Relaxed point defects in Bi3SbTe6 (R-3m)

Each is one defect in a periodic cell, named by the atoms that it adds and removes. Nearby atoms may have rearranged, and its site needn't be the most stable one. Unless it was free, the lattice is the bulk crystal's, which may come from another functional.

One Sb vacancy (Bi18Sb5Te36, net moment 1 μB), relaxed in r2SCAN+rVV10:
59
Lattice="-4.3684 -2.5221 -10.4422 4.3684 2.5221 -20.8845 17.4734 -5.0441 -20.8845" pbc="T T T"
Bi 15.291 -3.787 -43.832
Bi 19.631 -3.784 -43.777
Te 15.327 -6.27 -41.751
Te 17.464 -2.526 -41.77
Bi 12.98 -5.079 -39.87
Te 17.372 -4.992 -39.359
Te 10.853 -3.805 -38.074
Te 17.478 -2.602 -35.05
Te 13.137 -2.512 -35.135
Te 15.381 -6.205 -35.035
Te 8.747 -2.595 -35.023
Bi 13.07 -5.037 -33.44
Bi 10.925 -1.258 -33.396
Bi 15.298 -1.196 -33.412
Bi 6.563 -1.354 -33.3
Te 13.124 -7.543 -31.335
Te 10.941 -3.777 -31.298
Te 8.755 -0.01 -31.328
Te 15.331 -3.735 -31.244
Bi 10.865 -6.281 -29.346
Bi 8.694 -2.554 -29.308
Sb 4.361 -2.514 -29.319
Sb 13.054 -2.503 -29.287
Te 8.713 -5.074 -27.558
Te 13.075 -4.977 -27.611
Te 17.471 -5.004 -27.581
Te 2.231 -1.313 -27.619
Te 6.486 -1.273 -27.616
Te 10.948 -1.269 -27.611
Te 0.017 -0.002 -24.671
Te 8.752 0.038 -24.684
Te 6.53 -3.753 -24.648
Te 11.025 -3.732 -24.586
Te 15.229 -3.74 -24.597
Te 4.373 -0.049 -24.595
Bi 8.696 -2.526 -22.977
Bi 6.554 1.276 -22.96
Sb 13.081 -2.567 -22.789
Sb 4.292 -2.461 -22.802
Te 2.248 -1.283 -20.957
Te 4.379 -5.043 -20.881
Te 8.752 -5.01 -20.926
Te 10.919 -1.325 -20.852
Te 6.578 -1.232 -20.899
Bi 2.205 -3.774 -18.871
Bi 6.533 -3.773 -18.885
Bi 4.356 -0.026 -18.899
Bi 10.886 -3.899 -18.713
Te 8.745 -2.447 -17.189
Te 0.011 -2.45 -17.117
Te 4.382 -2.518 -17.124
Te 2.124 1.218 -17.123
Te 2.133 -1.238 -14.117
Te 6.623 -1.212 -14.142
Bi 4.351 0.002 -12.473
Sb 0.082 0.019 -12.406
Te 0.012 -2.501 -10.42
Bi 2.133 -1.246 -8.457
Bi -2.198 -1.268 -8.388

One interstitial Ag atom (AgBi18Sb6Te36, charge -1), relaxed in r2SCAN+rVV10:
61
Lattice="-4.3684 -2.5221 -10.4422 8.7367 5.0441 -10.4422 0 -15.1324 0" pbc="T T T"
Bi 4.396 0.001 -18.979
Sb 4.349 -7.588 -18.823
Te 2.13 -13.874 -17.21
Te 4.349 -10.023 -17.107
Te 2.213 -6.326 -17.09
Te 4.387 -2.519 -17.125
Ag 4.366 0.014 -15.687
Te 6.544 -8.817 -14.271
Te 0.043 -5.062 -14.315
Te 0.014 -12.677 -14.213
Te 2.25 -8.825 -14.223
Te 4.397 -5.118 -14.249
Te 2.147 -1.237 -14.156
Te 4.36 2.515 -14.225
Te 6.591 -1.246 -14.134
Bi -2.168 -11.342 -12.541
Bi 0.049 -7.557 -12.549
Sb 4.37 -7.533 -12.496
Bi -2.142 -3.788 -12.493
Bi 2.204 -3.831 -12.507
Bi 6.581 -3.802 -12.452
Bi 6.587 3.798 -12.518
Sb -0.055 -15.097 -12.422
Bi 2.181 -11.311 -12.429
Bi 4.342 0.007 -12.342
Te -2.15 -6.313 -10.465
Te 2.21 -6.327 -10.462
Te 6.559 -6.308 -10.452
Te -2.195 -13.858 -10.443
Te 2.144 -13.86 -10.414
Te 0.004 -10.093 -10.448
Te 4.374 -10.087 -10.444
Te 0.008 -2.528 -10.448
Te 4.348 -2.545 -10.408
Te 8.73 -2.516 -10.445
Te 6.548 1.265 -10.443
Bi 6.51 -8.8 -8.45
Sb 0.088 -5.084 -8.479
Bi -2.191 -16.36 -8.385
Sb 4.328 -12.615 -8.43
Bi -2.168 -8.876 -8.449
Bi 4.351 -5.087 -8.353
Bi 6.52 -1.262 -8.394
Bi 2.138 -1.248 -8.396
Bi -0.059 -12.621 -8.343
Bi 2.161 -8.831 -8.34
Te -0.018 -7.491 -6.668
Te -2.143 -3.821 -6.733
Te 2.137 -3.802 -6.694
Te 4.352 0.081 -6.684
Te -0.045 -15.12 -6.566
Te -2.265 -11.356 -6.631
Te 2.199 -11.368 -6.645
Te 4.345 -7.578 -6.575
Te 0.004 -10.067 -3.864
Te 2.153 -6.276 -3.805
Te 0.026 -2.596 -3.76
Te 2.247 1.282 -3.757
Bi 0.013 -12.575 -2.112
Sb 0.04 -5.029 -2.002
Te 0.019 -15.106 -0.039

One interstitial Ag atom (AgBi36Sb12Te72, charge +1), relaxed in r2SCAN+rVV10:
121
Lattice="-4.3684 -12.6104 10.4422 -13.1051 2.5221 10.4422 -13.1051 -2.5221 -10.4422" pbc="T T T"
Te -15.34 -3.815 -6.695
Te -15.323 -6.254 -3.76
Te -17.454 -2.574 -3.778
Te -13.094 -2.517 -3.808
Te -10.87 -6.277 -3.682
Te -8.737 -2.544 -3.667
Bi -15.294 -8.831 -2.067
Sb -17.47 -5.053 -2.07
Bi -19.667 -1.266 -2.082
Bi -15.285 -1.264 -2.053
Bi -13.123 -5.01 -2.01
Bi -10.973 -1.256 -1.995
Bi -6.516 -1.251 -1.998
Sb -8.741 -5.044 -1.83
Te -15.282 -11.334 -0.023
Te -17.458 -7.565 -0.022
Te -13.101 -7.564 0.007
Te -8.74 -7.561 0.034
Te -19.661 -3.777 -0.031
Te -15.287 -3.782 0
Te -10.919 -3.786 0.035
Te -6.56 -3.787 0.029
Te -13.12 0.002 0.024
Te -8.741 0.001 0.03
Sb -21.838 -2.521 1.829
Bi -19.647 -13.846 2.041
Bi -15.263 -13.813 1.995
Bi -21.834 -10.09 2.034
Sb -17.467 -10.077 2.01
Bi -24.064 -6.315 1.999
Bi -19.605 -6.312 1.996
Bi -17.451 -2.556 2.01
Bi -26.221 -2.546 2.008
Bi -13.104 -10.088 2.052
Bi -15.292 -6.3 2.052
Bi -10.914 -6.3 2.082
Bi -6.552 -6.299 2.086
Sb -13.109 -2.508 2.072
Bi -8.732 -2.52 2.089
Sb -4.349 -2.503 2.059
Te -17.465 -12.541 3.737
Te -24.088 -8.859 3.736
Te -19.601 -8.857 3.734
Te -21.842 -5.022 3.667
Te -23.998 -1.268 3.672
Te -19.704 -1.287 3.68
Te -21.829 -12.599 3.816
Te -13.115 -12.613 3.808
Te -15.357 -8.865 3.752
Te -10.881 -8.871 3.78
Te -6.614 -8.869 3.78
Te -26.203 -5.043 3.805
Te -17.482 -5.049 3.808
Te -13.123 -4.988 3.78
Te -8.745 -5.047 3.848
Te -4.365 -4.983 3.774
Te -15.258 -1.308 3.766
Te -10.99 -1.295 3.78
Te -6.494 -1.287 3.775
Ag -21.837 -2.518 5.217
Te -21.835 -7.563 6.632
Te -13.115 -7.579 6.629
Te -4.354 -7.558 6.604
Te -17.48 -0.002 6.64
Te -8.732 0.003 6.594
Te -24.067 -11.305 6.662
Te -19.588 -11.311 6.685
Te -15.347 -11.321 6.712
Te -10.865 -11.32 6.703
Te -6.606 -11.316 6.683
Te -26.183 -7.615 6.68
Te -17.481 -7.634 6.706
Te -8.732 -7.626 6.682
Te -15.239 -3.752 6.697
Te -10.981 -3.758 6.674
Te -6.483 -3.75 6.664
Te -13.111 -0.06 6.671
Te -19.683 -3.773 6.769
Sb -26.218 -10.082 8.371
Bi -21.842 -10.088 8.386
Sb -17.481 -10.099 8.432
Bi -13.113 -10.088 8.411
Sb -8.745 -10.09 8.415
Bi -4.375 -10.075 8.38
Bi -19.685 -6.361 8.445
Bi -24.006 -6.343 8.431
Bi -15.298 -6.331 8.402
Bi -10.941 -6.327 8.391
Bi -6.541 -6.32 8.38
Bi -17.462 -2.5 8.436
Sb -13.128 -2.539 8.386
Bi -8.742 -2.524 8.355
Bi -15.306 1.257 8.392
Bi -10.923 1.256 8.357
Te -26.208 -12.613 10.409
Te -21.843 -12.61 10.434
Te -24.024 -8.825 10.44
Te -10.919 -8.828 10.444
Te -6.547 -8.825 10.427
Te -13.115 -5.049 10.435
Te -8.733 -5.047 10.413
Te -15.29 -1.261 10.445
Te -10.915 -1.257 10.413
Te -8.726 -12.603 10.452
Te -19.666 -8.839 10.467
Te -15.298 -8.832 10.453
Te -17.478 -5.052 10.465
Bi -24.046 -11.307 12.45
Bi -19.654 -11.344 12.51
Bi -15.302 -11.335 12.506
Bi -10.9 -11.329 12.497
Sb -21.832 -7.569 12.513
Bi -17.468 -7.58 12.505
Sb -13.099 -7.565 12.463
Bi -15.274 -3.78 12.496
Te -21.869 -10.036 14.204
Te -13.111 -10.025 14.2
Te -15.235 -6.342 14.203
Te -17.489 -10.094 14.283
Te -15.227 -8.784 17.105
Te -17.469 -10.084 20.861

One interstitial F atom (Bi18FSb6Te36, charge +1), relaxed in r2SCAN+rVV10:
61
Lattice="-4.3684 -2.5221 -10.4422 8.7367 5.0441 -10.4422 0 -15.1324 0" pbc="T T T"
Bi 4.266 -0.004 -18.872
Sb 4.332 -7.545 -18.84
Te 2.073 -13.907 -17.136
Te 4.347 -9.996 -17.118
Te 2.23 -6.299 -17.118
Te 4.255 -2.468 -17.016
Te 4.935 2.218 -15.001
Te 6.493 -8.79 -14.251
Te -0.017 -5.002 -14.273
Te 2.219 -8.825 -14.152
Te 4.355 -5.097 -14.197
Te 6.662 -1.326 -14.191
Te 2.096 -1.211 -14.214
Te 0.037 -12.632 -14.129
F 3.792 -12.081 -13.079
Bi 4.478 0.037 -12.716
Bi 6.569 3.682 -12.697
Sb 4.418 -7.594 -12.553
Bi -2.239 -11.339 -12.486
Bi -0.031 -7.498 -12.531
Bi 2.179 -3.738 -12.51
Sb 0.015 -15.09 -12.432
Bi -2.148 -3.752 -12.447
Bi 6.568 -3.807 -12.431
Bi 1.949 -11.195 -12.17
Te 8.622 -10.129 -10.531
Te 4.353 -2.411 -10.525
Te 6.527 1.275 -10.483
Te -2.219 -13.871 -10.436
Te 2.155 -13.856 -10.428
Te 4.371 -10.056 -10.401
Te -2.209 -6.303 -10.449
Te 2.168 -6.279 -10.401
Te 6.552 -6.308 -10.415
Te -0.007 -2.517 -10.42
Te 8.711 -2.5 -10.425
Te -0.174 -10 -10.328
Sb 4.312 -12.594 -8.453
Sb 0.203 -5.155 -8.53
Bi -2.239 -16.365 -8.406
Bi -0.033 -12.608 -8.393
Bi 2.215 -8.872 -8.372
Bi 6.504 -8.82 -8.376
Bi 4.425 -5.033 -8.405
Bi 2.127 -1.237 -8.397
Bi 6.497 -1.221 -8.393
Bi -2.299 -8.769 -8.268
Te 2.232 -11.39 -6.67
Te 0.026 -7.497 -6.689
Te -2.157 -3.817 -6.651
Te 2.152 -3.826 -6.725
Te 4.315 0.088 -6.696
Te -0.062 -15.138 -6.64
Te -2.274 -11.354 -6.644
Te 4.361 -7.527 -6.623
Te -0.015 -10.084 -3.824
Te 2.123 -6.273 -3.762
Te 0.109 -2.588 -3.763
Te 2.248 -13.823 -3.747
Bi 0.031 -12.592 -2.069
Sb 0.047 -5.045 -1.977

One interstitial F atom (Bi18FSb6Te36, atomic moments summing to 0.6 μB), loosely relaxed in r2SCAN+rVV10:
61
Lattice="-4.3684 -2.5221 -10.4422 8.7367 5.0441 -10.4422 0 -15.1324 0" pbc="T T T"
Bi 4.302 0.005 -18.897
Sb 4.327 -7.54 -18.824
Te 2.1 -13.898 -17.151
Te 4.377 -9.997 -17.131
Te 2.213 -6.302 -17.135
Te 4.258 -2.459 -17.035
Te 4.852 2.261 -14.998
Te 6.51 -8.781 -14.264
Te 0.004 -5.012 -14.295
Te 4.363 -5.103 -14.206
Te 6.633 -1.291 -14.17
Te 2.102 -1.197 -14.222
Te 0.057 -12.63 -14.117
Te 2.261 -8.872 -14.131
Bi 6.507 3.674 -12.819
F 3.853 -12.31 -12.702
Bi 4.434 0.126 -12.726
Bi -2.231 -11.338 -12.505
Sb 4.367 -7.559 -12.463
Bi 0.003 -7.51 -12.543
Bi -2.15 -3.756 -12.459
Bi 2.192 -3.748 -12.53
Sb -0.002 -15.096 -12.425
Bi 6.55 -3.796 -12.437
Bi 1.974 -11.221 -12.114
Te 8.665 -10.113 -10.518
Te -2.187 -6.305 -10.459
Te 2.217 -6.301 -10.493
Te 4.346 -2.415 -10.518
Te 6.54 1.289 -10.488
Te -2.206 -13.862 -10.447
Te 2.124 -13.889 -10.367
Te 4.389 -10.034 -10.385
Te 6.569 -6.304 -10.429
Te 0.007 -2.521 -10.443
Te 8.715 -2.492 -10.434
Te -0.175 -9.995 -10.337
Bi -2.235 -16.392 -8.467
Sb 0.083 -5.108 -8.48
Bi -0.046 -12.627 -8.383
Sb 4.308 -12.593 -8.445
Bi 2.213 -8.835 -8.4
Bi 6.518 -8.806 -8.377
Bi 4.388 -5.021 -8.449
Bi 2.114 -1.248 -8.371
Bi 6.491 -1.206 -8.428
Bi -2.303 -8.766 -8.272
Te 2.237 -11.369 -6.684
Te 0.005 -7.484 -6.691
Te -2.089 -3.824 -6.7
Te 2.142 -3.843 -6.721
Te 4.324 0.091 -6.691
Te -0.061 -15.147 -6.631
Te -2.284 -11.345 -6.638
Te 4.365 -7.521 -6.642
Te 2.256 -13.823 -3.751
Te -0.02 -10.075 -3.831
Te 2.121 -6.275 -3.768
Te 0.109 -2.595 -3.782
Bi 0.004 -12.603 -2.082
Sb 0.027 -5.047 -1.977

One interstitial F atom (Bi36FSb12Te72, charge -1), relaxed in r2SCAN+rVV10:
121
Lattice="-4.3684 -12.6104 10.4422 -13.1051 2.5221 10.4422 -13.1051 -2.5221 -10.4422" pbc="T T T"
Te -13.113 -2.524 -10.428
Te -15.367 -3.822 -6.679
Te -17.469 -2.593 -3.757
Te -13.086 -2.53 -3.819
Te -15.343 -6.259 -3.725
Te -10.875 -6.275 -3.719
Te -8.756 -2.553 -3.737
Bi -6.55 -1.271 -2.057
Bi -15.297 -8.83 -2.022
Sb -8.748 -5.052 -2.032
Sb -17.477 -5.032 -1.983
Bi -13.125 -5.013 -2.01
Bi -19.661 -1.262 -2.044
Bi -15.298 -1.264 -2.048
Bi -10.969 -1.259 -2.018
Te -19.663 -11.345 0.018
Te -15.286 -11.347 0.022
Te -21.85 -7.566 0.012
Te -17.48 -7.559 0.019
Te -13.106 -7.563 0.018
Te -8.73 -7.525 -0.021
Te -10.885 -3.792 -0.022
Te -6.541 -3.771 -0.015
Te -19.638 -3.75 0.035
Te -15.322 -3.75 0.041
Te -21.805 0.01 0.04
Te -13.156 0 0.046
Sb -17.466 -10.077 2.047
Bi -10.905 -6.29 2.042
Bi -6.558 -6.281 2.039
Sb -21.901 -2.548 2.034
Sb -13.059 -2.546 2.038
Bi -8.725 -2.527 2.04
Sb -4.372 -2.512 2.02
Bi -19.669 -13.858 2.059
Bi -15.261 -13.871 2.053
Bi -21.84 -10.088 2.065
Bi -13.092 -10.102 2.054
Bi -24.053 -6.309 2.056
Bi -19.65 -6.267 2.054
Bi -15.302 -6.275 2.052
Bi -26.235 -2.538 2.052
Bi -17.478 -2.386 2.206
F -17.483 0.002 2.928
Te -21.858 -12.611 3.833
Te -17.481 -12.554 3.763
Te -13.093 -12.622 3.815
Te -24.107 -8.867 3.768
Te -15.355 -8.858 3.757
Te -19.61 -8.85 3.766
Te -10.887 -8.828 3.768
Te -6.611 -8.829 3.758
Te -26.236 -5.053 3.829
Te -21.882 -5.001 3.771
Te -17.487 -5.02 3.813
Te -13.096 -5.013 3.767
Te -8.738 -5.039 3.817
Te -4.381 -4.978 3.757
Te -19.925 -1.41 3.832
Te -15.053 -1.406 3.844
Te -24.014 -1.308 3.767
Te -10.963 -1.308 3.759
Te -6.51 -1.296 3.759
Te -13.104 -7.565 6.636
Te -4.358 -7.561 6.647
Te -21.847 -7.544 6.62
Te -17.466 0.006 6.602
Te -8.752 -0.008 6.627
Te -24.092 -11.307 6.685
Te -19.588 -11.309 6.685
Te -15.355 -11.298 6.719
Te -10.867 -11.29 6.7
Te -6.587 -11.299 6.711
Te -26.2 -7.628 6.717
Te -17.473 -7.647 6.714
Te -8.729 -7.617 6.699
Te -19.709 -3.788 6.697
Te -15.231 -3.773 6.683
Te -10.958 -3.74 6.709
Te -6.48 -3.737 6.714
Te -13.076 -0.048 6.719
Bi -21.851 -10.093 8.392
Bi -13.118 -10.078 8.414
Sb -8.741 -10.084 8.429
Bi -4.361 -10.081 8.422
Bi -24.011 -6.336 8.431
Bi -19.685 -6.349 8.423
Bi -15.294 -6.32 8.403
Bi -10.938 -6.307 8.406
Bi -6.545 -6.305 8.413
Bi -17.486 -2.522 8.373
Sb -13.111 -2.531 8.419
Bi -8.721 -2.49 8.429
Bi -15.308 1.245 8.399
Bi -10.883 1.259 8.436
Sb -26.203 -10.096 8.458
Sb -17.5 -10.102 8.453
Te -21.848 -12.611 10.296
Te -13.106 -12.605 10.448
Te -8.741 -12.604 10.446
Te -13.12 -5.056 10.448
Te -17.481 -5.045 10.442
Te -15.311 -1.268 10.437
Te -10.972 -1.29 10.424
Te -24.014 -8.861 10.486
Te -19.687 -8.869 10.489
Te -15.303 -8.831 10.459
Te -10.922 -8.822 10.458
Bi -15.327 -11.349 12.487
Bi -10.918 -11.334 12.494
Bi -17.497 -7.59 12.486
Sb -13.115 -7.57 12.478
Sb -21.844 -7.504 12.479
Bi -15.289 -3.783 12.491
Bi -23.917 -11.41 12.65
Bi -19.773 -11.408 12.65
Te -13.13 -10.038 14.203
Te -15.254 -6.347 14.199
Te -17.507 -10.102 14.258
Te -21.855 -9.803 14.286
Te -15.213 -8.787 17.161

One interstitial C atom (Bi18CSb6Te36, charge +2), loosely relaxed in r2SCAN+rVV10:
61
Lattice="-4.3684 -2.5221 -10.4422 8.7367 5.0441 -10.4422 0 -15.1324 0" pbc="T T T"
Sb 4.348 -7.594 -18.829
Bi 4.376 -0.029 -18.827
Te 2.125 -13.902 -17.146
Te 4.39 -10.049 -17.128
Te 2.229 -6.324 -17.131
Te 4.339 -2.537 -17.058
Te -0.011 -5.039 -14.28
Te 4.399 2.54 -14.264
Te 0.035 -12.677 -14.204
Te 2.25 -8.802 -14.239
Te 6.462 -8.793 -14.207
Te 4.359 -5.099 -14.224
Te 2.143 -1.204 -14.205
Te 6.608 -1.213 -14.239
Bi -2.157 -11.363 -12.54
Bi 2.234 -11.305 -12.509
Bi 0.028 -7.558 -12.53
Sb 4.359 -7.554 -12.485
Bi -2.179 -3.931 -12.457
Bi 2.186 -3.756 -12.536
Bi 6.572 -3.761 -12.532
Bi 4.429 0.02 -12.508
Bi 6.552 3.783 -12.501
Sb 0.14 0.078 -12.4
Te -2.204 -13.868 -10.452
Te 2.153 -13.888 -10.486
Te -0.016 -10.077 -10.457
Te 4.38 -10.064 -10.462
Te -2.18 -6.33 -10.468
Te 6.532 -6.288 -10.468
Te 4.371 -2.543 -10.458
Te 6.579 1.262 -10.462
Te -4.319 -17.625 -10.392
Te 2.167 -6.333 -10.414
Te -0.008 -2.541 -10.449
Te 8.702 -2.522 -10.411
Bi -0.058 -12.611 -8.469
Bi 2.183 -8.76 -8.456
Bi -2.195 -1.269 -8.462
Bi 2.156 -1.311 -8.47
Bi 6.615 -1.297 -8.458
Sb 4.413 2.549 -8.451
Bi 6.531 -8.803 -8.385
Sb -0.032 -5.048 -8.385
Bi -2.205 -8.864 -8.341
Bi 4.326 -5.047 -8.34
Te -2.248 -11.4 -6.676
Te 0.006 -7.518 -6.689
Te -2.14 -3.786 -6.684
Te 2.11 -3.814 -6.676
Te 2.242 -11.6 -6.649
Te 4.339 -7.584 -6.615
Te 4.178 0.178 -6.646
Te 0.232 0.132 -6.542
C 2.221 1.281 -5.925
Te -0.002 -10.098 -3.841
Te 2.131 -6.284 -3.781
Te -0.013 -2.615 -3.765
Te 2.239 -13.838 -3.694
Bi -0.128 -12.53 -2.015
Sb 0.008 -5.057 -2.041

One interstitial C atom (Bi18CSb6Te36, charge +4), loosely relaxed in r2SCAN+rVV10:
61
Lattice="-4.3684 -2.5221 -10.4422 8.7367 5.0441 -10.4422 0 -15.1324 0" pbc="T T T"
Te 4.368 2.505 -20.85
Bi 4.564 -0.162 -19.002
Sb 4.324 -7.563 -18.788
Te 4.358 -10.046 -17.102
Te 2.221 -6.344 -17.072
Te 4.393 -2.558 -17.088
Te 1.863 -13.911 -16.972
Te 0 -5.059 -14.267
Te 4.424 2.513 -14.262
Te -0.012 -12.754 -14.155
Te 2.281 -8.834 -14.239
Te 6.489 -8.827 -14.223
Te 4.37 -5.126 -14.217
Te 2.115 -1.274 -14.183
Te 6.598 -1.253 -14.234
Bi 0.081 -7.616 -12.582
Sb 4.393 -7.56 -12.507
Bi -2.187 -3.86 -12.491
Bi 2.202 -3.814 -12.495
Bi 6.52 -3.756 -12.511
Bi 4.398 0.001 -12.507
Bi 6.595 3.754 -12.494
Bi -2.383 -11.286 -12.368
Bi 2.395 -11.31 -12.422
Sb -0.006 -0.253 -12.398
Te 0.025 -10.104 -10.458
Te 4.377 -10.117 -10.476
Te -0.009 -2.558 -10.451
Te -2.209 -13.906 -10.381
Te -2.152 -6.342 -10.4
Te 2.148 -6.326 -10.402
Te 6.549 -6.334 -10.402
Te 4.356 -2.527 -10.448
Te 8.716 -2.543 -10.444
Te 2.202 1.239 -10.417
Te 6.552 1.224 -10.432
Bi -0.173 -12.743 -8.572
Sb 4.36 2.357 -8.619
Bi -2.175 -8.917 -8.368
Bi 2.224 -8.733 -8.448
Bi 6.554 -8.692 -8.403
Bi 4.354 -5.002 -8.388
Sb 0.035 -5.11 -8.284
Bi -2.203 -1.336 -8.339
Bi 2.138 -1.303 -8.347
Bi 6.512 -1.271 -8.316
Te -2.226 -11.444 -6.682
Te 0.023 -7.547 -6.664
Te 4.366 -7.508 -6.655
Te -2.151 -3.88 -6.661
Te 4.347 0.04 -6.697
Te -0.022 -15.123 -6.633
Te 2.144 -3.828 -6.61
Te 2.534 -11.359 -6.534
C 4.385 -10.916 -5.671
Te -0.025 -10.102 -3.779
Te -0.002 -2.591 -3.803
Te 2.104 -6.301 -3.75
Te 2.236 1.248 -3.706
Bi -0.069 -12.644 -2.082
Sb 0.008 -5.047 -2.127

One interstitial C atom (Bi18CSb6Te36), loosely relaxed in r2SCAN+rVV10:
61
Lattice="-4.3684 -2.5221 -10.4422 8.7367 5.0441 -10.4422 0 -15.1324 0" pbc="T T T"
Sb 4.294 -7.569 -18.887
Bi 4.36 -0.023 -18.848
Te 4.315 -10.056 -17.167
Te 2.044 1.175 -17.236
Te 2.213 -6.315 -17.101
Te 4.395 -2.506 -17.057
Te 4.356 -12.6 -14.337
Te 2.204 -8.757 -14.267
Te 6.446 -8.771 -14.262
Te 4.371 -4.95 -14.286
Te -0.084 -12.693 -14.226
Te 2.144 -1.183 -14.199
Te 6.623 -1.199 -14.219
Te 0 -5.132 -14.148
Bi 2.186 -11.331 -12.601
Bi 6.553 -11.335 -12.574
Sb 4.361 -7.526 -12.556
Sb -0.032 -15.119 -12.472
Bi -2.233 -11.369 -12.483
Bi 2.21 -3.698 -12.531
Bi 6.512 -3.722 -12.478
Bi 4.392 0.056 -12.512
Bi -0.005 -7.632 -12.436
Bi -2.116 -3.789 -12.349
Te 4.373 -9.873 -10.713
Te 2.095 -13.821 -10.638
Te -2.25 -13.899 -10.455
Te 8.692 -10.111 -10.458
Te 6.514 -6.266 -10.471
Te -0.003 -10.156 -10.415
Te -2.188 -6.365 -10.434
Te 2.165 -6.36 -10.366
Te 0.054 -2.503 -10.389
Te 4.351 -2.467 -10.416
Te 8.671 -2.504 -10.385
Te 6.545 1.264 -10.448
Sb 4.39 -12.503 -8.777
Bi 2.184 -8.761 -8.521
Bi -0.135 -12.684 -8.377
Bi -2.207 -8.84 -8.394
Bi 6.498 -8.804 -8.443
Bi -2.225 -1.328 -8.437
Sb 0.007 -5.023 -8.349
Bi 4.284 -4.977 -8.34
Bi 6.535 -1.25 -8.296
Bi 2.272 -0.766 -8.177
C 3.345 1.273 -7.411
Te -2.273 -11.393 -6.669
Te 0.032 -7.562 -6.713
Te 4.331 -7.578 -6.667
Te -2.154 -3.83 -6.668
Te 2.071 -3.8 -6.686
Te -0.153 -15.172 -6.574
Te 2.356 -12.066 -6.604
Te 4.416 -0.133 -6.117
Te -0.015 -10.099 -3.819
Te 2.12 -6.297 -3.757
Te 0.046 -2.59 -3.763
Te 2.173 1.195 -3.684
Sb 0.046 -5.027 -2.079
Bi -0.061 -12.577 -2.044

One interstitial C atom (Bi18CSb6Te36, charge -2), loosely relaxed in r2SCAN+rVV10:
61
Lattice="-4.3684 -2.5221 -10.4422 8.7367 5.0441 -10.4422 0 -15.1324 0" pbc="T T T"
Sb 4.252 -7.532 -18.858
Bi 4.4 0.006 -18.871
Te 4.306 -10.01 -17.162
Te 2.134 -6.146 -17.223
Te 2.119 1.154 -17.199
Te 4.291 -2.493 -17.131
Te 4.378 -12.599 -14.358
Te 0.002 -12.712 -14.267
Te 6.486 -8.709 -14.29
Te 4.344 -5.042 -14.28
Te 6.618 -1.236 -14.286
Te 2.241 -8.761 -14.246
Te 2.117 -1.248 -14.204
Te -0.042 -5.201 -14.13
Bi 2.213 -11.36 -12.584
Bi 6.582 -11.271 -12.635
Bi 6.571 -3.773 -12.582
Bi 4.386 0.018 -12.575
Sb -0.021 -15.124 -12.475
Bi -2.195 -11.351 -12.527
Sb 4.369 -7.572 -12.494
Bi 2.179 -3.819 -12.492
Bi 0.014 -7.655 -12.411
Bi -2.15 -3.775 -12.405
Te 6.684 1.335 -10.672
Te 2.126 -13.879 -10.578
Te 4.387 -10.006 -10.625
Te 8.692 -10.065 -10.461
Te -2.194 -6.357 -10.473
Te 4.359 -2.551 -10.533
Te -2.229 -13.861 -10.44
Te -0.006 -10.17 -10.411
Te 2.175 -6.358 -10.431
Te 6.507 -6.278 -10.419
Te 0.038 -2.507 -10.406
Bi 6.44 -0.994 -8.622
Sb 4.509 2.318 -8.62
Bi -2.155 -16.37 -8.424
Bi -0.016 -12.67 -8.383
Bi -2.246 -8.854 -8.415
Bi 2.195 -8.941 -8.388
Bi 6.502 -8.84 -8.425
Sb 0.039 -5.055 -8.425
Bi 4.334 -5.056 -8.383
Bi 2.565 -1.017 -8.243
C 4.581 0.267 -7.931
Te 2.348 -11.572 -6.763
Te -2.264 -11.392 -6.699
Te -0.006 -7.592 -6.722
Te 2.086 -3.867 -6.72
Te -2.111 -3.806 -6.715
Te -0.035 -15.148 -6.643
Te 4.341 -7.594 -6.622
Te 4.195 -0.208 -5.86
Te 0.032 -10.104 -3.878
Te 2.204 -6.332 -3.843
Te 0.062 -2.564 -3.835
Te 2.117 -13.848 -3.718
Sb 0.074 -5.049 -2.127
Bi -0.028 -12.554 -2.025
Te 0.021 -7.566 -0.132

One interstitial C atom (Bi18CSb6Te36, charge +1, atomic moments summing to 0.6 μB), loosely relaxed in r2SCAN+rVV10:
61
Lattice="-4.3684 -2.5221 -10.4422 8.7367 5.0441 -10.4422 0 -15.1324 0" pbc="T T T"
Sb 4.341 -7.594 -18.844
Bi 4.379 -0.012 -18.846
Te 2.147 -13.89 -17.132
Te 4.379 -10.031 -17.123
Te 2.216 -6.329 -17.145
Te 4.335 -2.532 -17.074
Te 2.23 -8.802 -14.256
Te -0.027 -5.034 -14.285
Te 6.594 -1.233 -14.254
Te 4.399 2.54 -14.275
Te 0.028 -12.681 -14.195
Te 6.455 -8.795 -14.214
Te 4.349 -5.09 -14.244
Te 2.136 -1.205 -14.194
Bi -2.179 -11.367 -12.532
Bi 2.243 -11.309 -12.533
Bi 6.597 -11.322 -12.46
Bi 0.011 -7.567 -12.548
Sb 4.349 -7.564 -12.494
Bi 2.171 -3.774 -12.526
Bi 6.552 -3.772 -12.549
Bi 4.428 0.031 -12.532
Bi -2.2 -3.92 -12.444
Sb 0.161 0.091 -12.371
Te -0.02 -10.084 -10.461
Te 4.373 -10.051 -10.477
Te -2.195 -6.339 -10.475
Te 6.517 -6.298 -10.479
Te 4.364 -2.54 -10.463
Te 2.188 1.264 -10.466
Te 6.585 1.25 -10.475
Te -2.207 -13.881 -10.449
Te 2.159 -6.339 -10.435
Te -4.345 -2.507 -10.446
Te -0.02 -2.539 -10.447
Te 8.693 -2.525 -10.429
Bi -0.046 -12.623 -8.46
Bi 2.15 -1.295 -8.462
Bi 6.584 -1.287 -8.45
Bi -2.214 -8.87 -8.363
Bi 2.176 -8.799 -8.44
Bi 6.549 -8.81 -8.403
Sb -0.035 -5.054 -8.399
Bi 4.315 -5.053 -8.366
Sb 4.429 2.558 -8.423
Bi -2.107 -1.217 -8.331
Te -2.256 -11.406 -6.685
Te -0.002 -7.526 -6.698
Te -2.13 -3.802 -6.682
Te 2.104 -3.817 -6.686
Te 2.255 -11.593 -6.628
Te 4.343 -7.591 -6.633
Te 4.192 0.184 -6.624
Te 0.266 0.15 -6.521
C 2.287 1.316 -5.855
Te -0.009 -10.111 -3.844
Te 2.131 -6.297 -3.8
Te -0.02 -2.622 -3.775
Te 2.271 1.311 -3.653
Sb -0.008 -5.057 -2.055
Bi -0.127 -12.553 -2.003
